Relaxed structures: Im-3m Li(100) on P-3m1 Zr5Te6(11-20)

12 cells of Li(100) on 1 of Zr5Te6(11-20), with [001] along [0001]; the film is strained by +2.5% and −2.2% in the plane and −0.4% along its normal. The learned potential PET-MAD placed the film on the substrate, for up to three pairs of terminations. DFT then relaxed up to 6 Å on each side of the interface, with the rest of the substrate held and the rest of the film rigid, and the same atoms of each slab alone.

The interface (Li84Te36Zr30), relaxed in r2SCAN+rVV10:
150
Lattice="7.1242 0 0 0 20.387 0 0 0 34.56" pbc="T T F"
Te 1.967 1.204 6.583
Te 5.411 5.541 6.589
Te 1.741 7.999 6.6
Te 5.387 12.408 6.584
Te 1.709 14.857 6.598
Te 5.154 19.192 6.577
Zr 3.565 10.209 7.074
Zr 0.001 3.244 7.151
Zr 0.004 17.163 7.151
Zr 3.53 3.494 7.541
Zr 3.585 16.904 7.541
Zr 7.122 10.206 7.552
Zr 0 0.005 8.452
Zr 3.532 6.558 8.678
Zr 3.593 13.835 8.685
Zr 7.109 7.098 8.898
Zr 0.014 13.296 8.896
Zr 3.567 0.013 9.068
Te 5.465 2.229 9.096
Te 1.462 4.581 9.1
Te 5.059 9.054 9.057
Te 2.066 11.342 9.067
Te 5.663 15.82 9.089
Te 1.667 18.174 9.103
Te 1.517 1.192 10.818
Te 5.375 5.644 10.805
Te 2.006 7.986 10.786
Te 5.12 12.403 10.785
Te 1.744 14.746 10.808
Te 5.603 19.197 10.814
Zr 3.473 3.395 10.858
Zr 0.002 10.197 10.861
Zr 3.652 16.981 10.857
Zr 3.608 0.1 12.36
Zr 7.088 7.146 12.497
Zr 7.114 13.204 12.605
Te 5.071 9.121 12.665
Te 5.406 2.34 12.803
Te 1.532 4.529 12.791
Te 2.078 11.271 12.775
Te 5.61 15.902 12.822
Te 1.88 18.143 12.852
Zr 3.554 13.909 13.027
Zr 3.548 6.632 13.098
Zr 0.018 0.012 13.209
Zr 7.113 10.189 14.346
Zr 3.575 3.759 14.644
Te 2.183 1.129 14.736
Te 5.726 5.658 14.747
Te 1.369 14.752 14.745
Te 1.509 7.814 14.793
Te 5.3 12.363 14.784
Zr 3.572 16.604 14.806
Te 4.984 19.294 14.768
Zr 0.022 17.477 14.886
Zr 0.062 3.021 14.976
Zr 3.534 9.837 14.991
Zr 0.017 0.102 16.281
Zr 3.654 6.87 16.298
Zr 3.515 13.882 16.383
Li 7.058 13.246 16.67
Te 5.133 2.159 16.904
Te 5.612 9.014 16.886
Te 5.581 15.87 16.924
Te 1.839 4.55 16.963
Te 1.914 11.367 16.98
Te 1.883 18.227 17.028
Li 6.902 6.279 17.106
Li 2.498 1.962 17.246
Li 4.02 19.849 17.217
Li 1.121 8.821 17.262
Li 1.102 15.687 17.313
Li 4.624 11.501 17.629
Li 4.412 4.51 17.892
Li 6.478 18.207 18.083
Li 0.155 2.776 18.232
Li 3.421 9.159 18.327
Li 3.465 16.391 18.28
Li 2.17 6.626 19.191
Li 2.099 13.673 19.216
Li 5.464 13.949 19.192
Li 1.544 20.338 19.206
Li 5.672 0.488 19.294
Li 5.262 7.031 19.343
Li 5.898 10.131 19.637
Li 2.181 3.593 19.731
Li 1.761 10.705 19.702
Li 1.601 17.261 19.83
Li 5.377 3.446 20.122
Li 5.546 16.79 20.051
Li 3.951 12.018 21.104
Li 3.801 18.867 21.105
Li 0.142 5.281 21.227
Li 0.403 8.43 21.249
Li 3.569 1.583 21.332
Li 0.321 1.786 21.346
Li 3.635 8.674 21.308
Li 3.54 15.279 21.331
Li 3.742 5.375 21.438
Li 0.07 12.168 21.417
Li 0.299 15.207 21.372
Li 7.085 18.959 21.384
Li 1.944 0.105 23.141
Li 5.506 0.105 23.141
Li 1.944 3.503 23.141
Li 5.506 3.503 23.141
Li 1.944 6.901 23.141
Li 5.506 6.901 23.141
Li 1.944 10.299 23.141
Li 5.506 10.299 23.141
Li 1.944 13.696 23.141
Li 5.506 13.696 23.141
Li 1.944 17.094 23.141
Li 5.506 17.094 23.141
Li 0.162 1.808 24.819
Li 3.724 1.808 24.819
Li 0.162 5.206 24.819
Li 3.724 5.206 24.819
Li 0.162 8.604 24.819
Li 3.724 8.604 24.819
Li 0.162 12.002 24.819
Li 3.724 12.002 24.819
Li 0.162 15.4 24.819
Li 3.724 15.4 24.819
Li 0.162 18.797 24.819
Li 3.724 18.797 24.819
Li 1.945 0.116 26.485
Li 5.507 0.116 26.485
Li 1.945 3.514 26.485
Li 5.507 3.514 26.485
Li 1.945 6.912 26.485
Li 5.507 6.912 26.485
Li 1.945 10.31 26.485
Li 5.507 10.31 26.485
Li 1.945 13.708 26.485
Li 5.507 13.708 26.485
Li 1.945 17.105 26.485
Li 5.507 17.105 26.485
Li 0.164 1.817 28.327
Li 3.726 1.817 28.327
Li 0.164 5.215 28.327
Li 3.726 5.215 28.327
Li 0.164 8.613 28.327
Li 3.726 8.613 28.327
Li 0.164 12.011 28.327
Li 3.726 12.011 28.327
Li 0.164 15.408 28.327
Li 3.726 15.408 28.327
Li 0.164 18.806 28.327
Li 3.726 18.806 28.327

The strained slab of Im-3m Li(100) alone (Li84), relaxed in r2SCAN+rVV10:
84
Lattice="7.1242 0 0 0 20.387 0 0 0 24" pbc="T T F"
Li 0.15 1.815 6.591
Li 3.714 1.82 6.596
Li 0.154 5.214 6.594
Li 3.72 5.215 6.598
Li 0.154 8.612 6.596
Li 3.721 8.612 6.597
Li 0.153 12.01 6.598
Li 3.719 12.012 6.596
Li 0.161 15.408 6.601
Li 3.727 15.414 6.6
Li 0.151 18.804 6.595
Li 3.715 18.811 6.597
Li 1.932 0.118 8.463
Li 5.498 0.117 8.463
Li 1.932 3.513 8.463
Li 5.5 3.511 8.463
Li 1.936 6.91 8.464
Li 5.502 6.91 8.465
Li 1.937 10.309 8.463
Li 5.499 10.308 8.464
Li 1.941 13.707 8.465
Li 5.501 13.706 8.466
Li 1.939 17.108 8.465
Li 5.499 17.107 8.465
Li 0.154 1.811 10.232
Li 3.716 1.811 10.229
Li 0.155 5.208 10.231
Li 3.718 5.206 10.228
Li 0.157 8.607 10.23
Li 3.718 8.605 10.229
Li 0.157 12.004 10.23
Li 3.719 12.002 10.23
Li 0.157 15.403 10.229
Li 3.719 15.403 10.229
Li 0.156 18.8 10.23
Li 3.718 18.802 10.23
Li 1.937 0.108 11.996
Li 5.499 0.108 11.996
Li 1.937 3.506 11.996
Li 5.499 3.506 11.996
Li 1.937 6.904 11.996
Li 5.499 6.904 11.996
Li 1.937 10.302 11.996
Li 5.499 10.302 11.996
Li 1.937 13.7 11.996
Li 5.499 13.7 11.996
Li 1.937 17.098 11.996
Li 5.499 17.098 11.996
Li 0.155 1.812 13.674
Li 3.718 1.812 13.674
Li 0.155 5.209 13.674
Li 3.718 5.209 13.674
Li 0.155 8.607 13.674
Li 3.718 8.607 13.674
Li 0.155 12.005 13.674
Li 3.718 12.005 13.674
Li 0.155 15.403 13.674
Li 3.718 15.403 13.674
Li 0.155 18.801 13.674
Li 3.718 18.801 13.674
Li 1.938 0.119 15.34
Li 5.501 0.119 15.34
Li 1.938 3.517 15.34
Li 5.501 3.517 15.34
Li 1.938 6.915 15.34
Li 5.501 6.915 15.34
Li 1.938 10.313 15.34
Li 5.501 10.313 15.34
Li 1.938 13.711 15.34
Li 5.501 13.711 15.34
Li 1.938 17.109 15.34
Li 5.501 17.109 15.34
Li 0.157 1.82 17.182
Li 3.719 1.82 17.182
Li 0.157 5.218 17.182
Li 3.719 5.218 17.182
Li 0.157 8.616 17.182
Li 3.719 8.616 17.182
Li 0.157 12.014 17.182
Li 3.719 12.014 17.182
Li 0.157 15.412 17.182
Li 3.719 15.412 17.182
Li 0.157 18.809 17.182
Li 3.719 18.809 17.182

The interface (Li84Te36Zr30), relaxed in r2SCAN+rVV10:
150
Lattice="7.1242 0 0 0 20.387 0 0 0 35.84" pbc="T T F"
Te 5.426 2.258 7.091
Te 1.964 4.543 7.129
Te 5.173 15.84 7.125
Te 1.712 18.128 7.089
Te 5.432 8.988 7.151
Te 1.707 11.396 7.155
Zr 0.003 -0.001 7.776
Zr 3.698 6.737 7.782
Zr 3.43 13.659 7.781
Zr 3.565 10.174 8.955
Zr 0.11 3.09 9.081
Zr 7.026 17.297 9.073
Te 2.178 1.101 9.172
Te 5.821 5.689 9.211
Te 1.655 7.901 9.198
Te 5.463 12.483 9.199
Te 1.305 14.701 9.214
Te 4.955 19.29 9.178
Zr 3.664 3.715 9.304
Zr 3.466 16.67 9.295
Zr 0.002 10.194 9.45
Zr 0.006 0.006 10.821
Zr 3.641 6.59 10.96
Zr 3.49 13.809 10.967
Te 5.396 2.311 11.25
Te 1.742 18.086 11.242
Te 1.617 4.529 11.263
Te 5.141 9.144 11.266
Te 1.987 11.25 11.264
Te 5.512 15.87 11.261
Zr 0.008 7.133 11.468
Zr 7.115 13.256 11.469
Zr 3.568 0.012 11.59
Te 2.067 8.034 13.148
Te 1.502 1.181 13.231
Te 5.336 5.617 13.157
Zr 7.123 10.19 13.191
Te 5.057 12.351 13.153
Te 1.749 14.773 13.163
Te 5.624 19.202 13.239
Zr 3.484 3.351 13.277
Zr 3.647 16.985 13.297
Zr 3.575 0.008 14.904
Zr 7.088 7.153 14.866
Zr 0.015 13.191 14.913
Te 1.381 4.482 14.994
Te 2.143 11.312 15.006
Te 1.692 18.156 15.024
Te 5.428 2.26 15.101
Te 4.958 9.062 15.082
Te 5.793 15.897 15.057
Zr 3.472 6.46 15.222
Zr 3.623 13.93 15.203
Zr 0.037 0.028 15.576
Zr 0.031 10.182 16.455
Zr 3.553 16.738 16.616
Zr 3.475 3.641 16.695
Te 5.57 5.553 17.081
Te 1.598 7.832 17.22
Te 5.343 12.323 17.162
Zr 0.02 3.075 17.251
Te 1.578 14.646 17.253
Zr 0.303 17.285 17.326
Te 5.162 19.085 17.319
Te 2.105 1.143 17.378
Zr 3.355 10.132 17.353
Li 5.763 14.846 17.631
Li 4.829 1.267 17.67
Li 5.574 8.054 17.662
Li 2.65 19.069 18.262
Li 0.676 12.331 18.444
Li 3.341 6.261 18.477
Li 0.085 20.225 18.676
Li 0.522 5.822 18.82
Li 3.425 13.234 18.751
Li 0.495 9.309 19.227
Li 2.969 16.092 19.311
Li 5.066 4.494 19.586
Li 5.353 10.919 19.705
Li 5.4 17.425 19.722
Li 2.038 3.732 19.789
Li 6.203 2.245 20.05
Li 4.861 20.228 20.061
Li 1.976 0.849 20.258
Li 2.213 11.032 20.312
Li 1.339 17.945 20.337
Li 5.323 7.696 20.442
Li 1.297 14.37 20.395
Li 5.459 14.542 20.404
Li 2.156 7.634 20.574
Li 0.054 5.558 21.822
Li 3.851 2.326 22.031
Li 3.636 5.576 21.977
Li 7.072 12.37 21.991
Li 3.68 12.755 21.974
Li 7.009 19.609 21.988
Li 3.741 9.411 22.107
Li 3.532 16.009 22.127
Li 0.124 9.21 22.16
Li 7.12 16.17 22.171
Li 3.471 19.194 22.153
Li 0.293 2.402 22.288
Li 1.859 0.667 23.912
Li 5.421 0.667 23.912
Li 1.859 4.065 23.912
Li 5.421 4.065 23.912
Li 1.859 7.462 23.912
Li 5.421 7.462 23.912
Li 1.859 10.86 23.912
Li 5.421 10.86 23.912
Li 1.859 14.258 23.912
Li 5.421 14.258 23.912
Li 1.859 17.656 23.912
Li 5.421 17.656 23.912
Li 0.077 2.37 25.59
Li 3.639 2.37 25.59
Li 0.077 5.768 25.59
Li 3.639 5.768 25.59
Li 0.077 9.166 25.59
Li 3.639 9.166 25.59
Li 0.077 12.563 25.59
Li 3.639 12.563 25.59
Li 0.077 15.961 25.59
Li 3.639 15.961 25.59
Li 0.077 19.359 25.59
Li 3.639 19.359 25.59
Li 1.86 0.678 27.256
Li 5.422 0.678 27.256
Li 1.86 4.076 27.256
Li 5.422 4.076 27.256
Li 1.86 7.473 27.256
Li 5.422 7.473 27.256
Li 1.86 10.871 27.256
Li 5.422 10.871 27.256
Li 1.86 14.269 27.256
Li 5.422 14.269 27.256
Li 1.86 17.667 27.256
Li 5.422 17.667 27.256
Li 0.078 2.379 29.098
Li 3.64 2.379 29.098
Li 0.078 5.777 29.098
Li 3.64 5.777 29.098
Li 0.078 9.174 29.098
Li 3.64 9.174 29.098
Li 0.078 12.572 29.098
Li 3.64 12.572 29.098
Li 0.078 15.97 29.098
Li 3.64 15.97 29.098
Li 0.078 19.368 29.098
Li 3.64 19.368 29.098
